Relaxed surfaces of Ba5Ag6C32 (C2/m)

Miller indices refer to the conventional cell with roughly a = 8.5 Å, b = 4.9 Å, c = 29.6 Å, beta = 90.0°. A slab's termination, or an adsorbate's site, needn't be the most stable one. Unless it was free, the lattice is the bulk crystal's, which may come from another functional.

A (001) slab (6 Ag, 5 Ba and 32 C atoms), relaxed in r2SCAN+rVV10 with the first 25 atoms held:
43
Lattice="4.9356 0 0 2.4678 4.2735 0 0 0 42.8152" pbc="T T F"
Ba 4.936 0.029 13.148
Ag 2.468 1.457 15.099
Ag 4.936 2.882 15.743
Ag 4.936 0.035 16.364
Ba 2.468 1.459 18.297
C 2.468 0.041 21.039
C 4.936 0.042 21.013
C 1.234 0.753 21.04
C 3.702 0.753 21.04
C 3.702 2.179 21.039
C 6.169 2.179 21.039
C 2.468 2.89 21.039
C 4.936 2.89 21.011
C 2.468 0.027 24.335
C 4.936 0.027 24.307
C 1.234 0.739 24.307
C 3.701 0.739 24.307
C 3.701 2.164 24.306
C 6.17 2.164 24.306
C 2.468 2.876 24.333
C 4.936 2.876 24.307
Ba 4.936 1.458 27.049
Ag 2.468 2.883 28.982
Ag 2.468 0.035 29.603
Ag 4.936 1.46 30.246
Ba 2.468 0.01 7.985
C 4.936 1.442 10.431
C 2.468 2.862 10.433
C 1.234 0.729 10.493
C 3.701 0.729 10.493
C 2.468 1.442 10.531
C 4.936 2.862 10.533
C 3.702 3.575 10.494
C 6.169 3.575 10.494
Ba 2.468 2.896 32.173
C 2.468 0.077 34.908
C 4.936 0.076 34.939
C 2.468 1.501 34.941
C 4.936 1.501 34.91
C 3.701 2.214 34.941
C 6.17 2.214 34.941
C 3.701 3.638 34.939
C 6.17 3.638 34.939

A (001) slab (6 Ag, 5 Ba and 32 C atoms), relaxed in r2SCAN+rVV10:
43
Lattice="4.9356 0 0 2.4678 4.2735 0 0 0 42.0804" pbc="T T F"
C 2.468 1.309 7.92
C 4.936 1.309 7.891
C 1.234 2.021 7.892
C 3.702 2.021 7.892
C 3.702 3.446 7.89
C 6.17 3.446 7.89
C 2.468 4.158 7.918
C 4.936 4.158 7.89
Ba 4.936 2.759 10.67
Ag 2.468 4.191 12.588
Ag 2.468 1.345 13.202
Ag 4.936 2.773 13.855
Ba 2.468 4.207 15.816
C 2.468 1.396 18.412
C 4.936 2.818 18.419
C 1.234 0.684 18.455
C 3.702 0.684 18.455
C 4.936 1.395 18.513
C 2.468 2.817 18.517
C 3.702 3.529 18.46
C 6.169 3.529 18.46
Ba 2.468 0 21.04
C 1.234 0.744 23.62
C 3.702 0.744 23.62
C 4.936 1.456 23.563
C 2.468 2.878 23.568
C 3.701 3.59 23.625
C 6.17 3.59 23.625
C 2.468 1.456 23.662
C 4.936 2.878 23.668
Ba 4.936 0.067 26.264
Ag 2.468 1.501 28.225
Ag 4.936 2.928 28.879
Ag 4.936 0.083 29.492
Ba 2.468 1.515 31.41
C 2.468 0.116 34.19
C 4.936 0.116 34.162
C 1.234 0.828 34.191
C 3.702 0.828 34.191
C 3.702 2.252 34.189
C 6.17 2.252 34.189
C 2.468 2.964 34.189
C 4.936 2.964 34.16
